Relaxed structures: Ti2Ru3Ga

Films of Ti2Ru3Ga with (10-10) faces were cut to different thicknesses. Each has the bulk's composition, and bare surfaces. Indices refer to the conventional cell of the ordered crystal (P-3m1). On the cubic axes of the simpler crystal in which Ti and Ga aren't told apart, (10-10) is of the type {211}. The in-plane lattice was held at the bulk's, and all atoms relaxed.

The (10-10) surface of Ti2Ru3Ga (P-3m1), 3.7 Å film, relaxed in r2SCAN:
12
Lattice="4.304 0 0 0 10.5155 0 0 0 15.4716" pbc="T T F"
Ga 0 3.542 6.463
Ru 0 6.098 6.621
Ti 0 8.654 6.605
Ru 0 0.994 6.734
Ti 2.152 0 7.736
Ti 2.152 5.258 7.736
Ru 2.152 7.886 7.715
Ru 2.152 2.63 7.757
Ru 0 9.521 8.738
Ti 0 1.861 8.866
Ru 0 4.417 8.851
Ga 0 6.973 9.008

The (10-10) surface of Ti2Ru3Ga (P-3m1), 3.7 Å film, relaxed in PBEsol:
12
Lattice="4.2809 0 0 0 10.4603 0 0 0 15.4716" pbc="T T F"
Ga 0 3.527 6.437
Ti 0 8.616 6.588
Ru 0 6.085 6.652
Ru 0 0.998 6.757
Ti 2.14 0 7.736
Ti 2.14 5.23 7.736
Ru 2.14 7.843 7.701
Ru 2.14 2.617 7.771
Ru 0 9.462 8.715
Ru 0 4.376 8.82
Ti 0 1.845 8.883
Ga 0 6.933 9.035

The (10-10) surface of Ti2Ru3Ga (P-3m1), 7.4 Å film, relaxed in r2SCAN:
24
Lattice="4.304 0 0 0 10.5155 0 0 0 19.1789" pbc="T T F"
Ga 0 3.524 6.545
Ru 0 6.11 6.624
Ti 0 8.697 6.631
Ru 0 0.865 6.665
Ti 2.152 0.079 7.675
Ru 2.152 2.659 7.723
Ru 2.152 7.968 7.716
Ti 2.152 5.312 7.757
Ti 0 1.827 8.963
Ru 0 4.402 9.001
Ga 0 7.013 9.012
Ru 0 9.645 8.967
Ru 2.152 0.871 10.212
Ga 2.152 3.502 10.167
Ru 2.152 6.114 10.178
Ti 2.152 8.689 10.216
Ti 0 5.203 11.422
Ru 0 2.548 11.463
Ru 0 7.857 11.456
Ti 0 10.436 11.504
Ti 2.152 1.819 12.548
Ru 2.152 9.65 12.514
Ru 2.152 4.406 12.555
Ga 2.152 6.991 12.634

The (10-10) surface of Ti2Ru3Ga (P-3m1), 7.4 Å film, relaxed in PBEsol:
24
Lattice="4.2809 0 0 0 10.4603 0 0 0 19.1789" pbc="T T F"
Ga 0 3.517 6.544
Ti 0 8.664 6.641
Ru 0 0.871 6.692
Ru 0 6.097 6.653
Ti 2.14 0.077 7.689
Ru 2.14 2.64 7.729
Ti 2.14 5.273 7.747
Ru 2.14 7.928 7.721
Ti 0 1.821 8.967
Ru 0 4.382 9.001
Ga 0 6.983 9.02
Ru 0 9.598 8.97
Ru 2.14 0.862 10.209
Ga 2.14 3.478 10.159
Ru 2.14 6.079 10.178
Ti 2.14 8.639 10.212
Ti 0 5.187 11.432
Ru 0 7.82 11.449
Ru 0 2.532 11.458
Ti 0 10.384 11.489
Ti 2.14 1.796 12.538
Ru 2.14 4.363 12.526
Ru 2.14 9.589 12.487
Ga 2.14 6.944 12.635

The (10-10) surface of Ti2Ru3Ga (P-3m1), 11.1 Å film, relaxed in r2SCAN:
36
Lattice="4.304 0 0 0 10.5155 0 0 0 22.8863" pbc="T T F"
Ga 0 3.532 6.543
Ru 0 0.863 6.632
Ru 0 6.109 6.625
Ti 0 8.699 6.629
Ti 2.152 0.073 7.693
Ru 2.152 2.632 7.7
Ru 2.152 7.949 7.704
Ti 2.152 5.276 7.779
Ti 0 1.836 8.948
Ru 0 9.644 8.946
Ru 0 4.39 8.99
Ga 0 7.001 9.011
Ru 2.152 0.854 10.194
Ga 2.152 3.488 10.205
Ru 2.152 6.114 10.199
Ti 2.152 8.679 10.179
Ti 0 0 11.443
Ru 0 2.589 11.448
Ti 0 5.258 11.443
Ru 0 7.927 11.439
Ti 2.152 1.836 12.707
Ru 2.152 4.402 12.688
Ga 2.152 7.028 12.681
Ru 2.152 9.661 12.692
Ru 0 0.871 13.94
Ga 0 3.514 13.875
Ru 0 6.125 13.896
Ti 0 8.679 13.939
Ti 2.152 5.24 15.108
Ru 2.152 2.567 15.182
Ru 2.152 7.883 15.186
Ti 2.152 10.443 15.194
Ti 0 1.817 16.257
Ru 0 4.407 16.262
Ga 0 6.984 16.343
Ru 0 9.653 16.254

The (10-10) surface of Ti2Ru3Ga (P-3m1), 11.1 Å film, relaxed in PBEsol:
36
Lattice="4.2809 0 0 0 10.4603 0 0 0 22.8863" pbc="T T F"
Ga 0 3.521 6.547
Ti 0 8.67 6.648
Ru 0 0.867 6.673
Ru 0 6.09 6.663
Ti 2.14 0.068 7.715
Ru 2.14 2.616 7.72
Ru 2.14 7.91 7.719
Ti 2.14 5.233 7.768
Ti 0 1.829 8.959
Ru 0 4.372 8.999
Ga 0 6.971 9.027
Ru 0 9.595 8.962
Ru 2.14 0.848 10.203
Ga 2.14 3.47 10.21
Ru 2.14 6.081 10.204
Ti 2.14 8.635 10.183
Ti 0 0 11.443
Ru 0 2.575 11.444
Ti 0 5.23 11.443
Ru 0 7.886 11.442
Ti 2.14 1.826 12.703
Ru 2.14 4.379 12.682
Ga 2.14 6.99 12.676
Ru 2.14 9.613 12.684
Ru 0 0.865 13.924
Ga 0 3.489 13.86
Ru 0 6.089 13.887
Ti 0 8.631 13.927
Ti 2.14 5.227 15.118
Ru 2.14 2.55 15.167
Ru 2.14 7.845 15.166
Ti 2.14 10.392 15.171
Ti 0 1.79 16.239
Ru 0 4.37 16.223
Ru 0 9.594 16.214
Ga 0 6.939 16.339
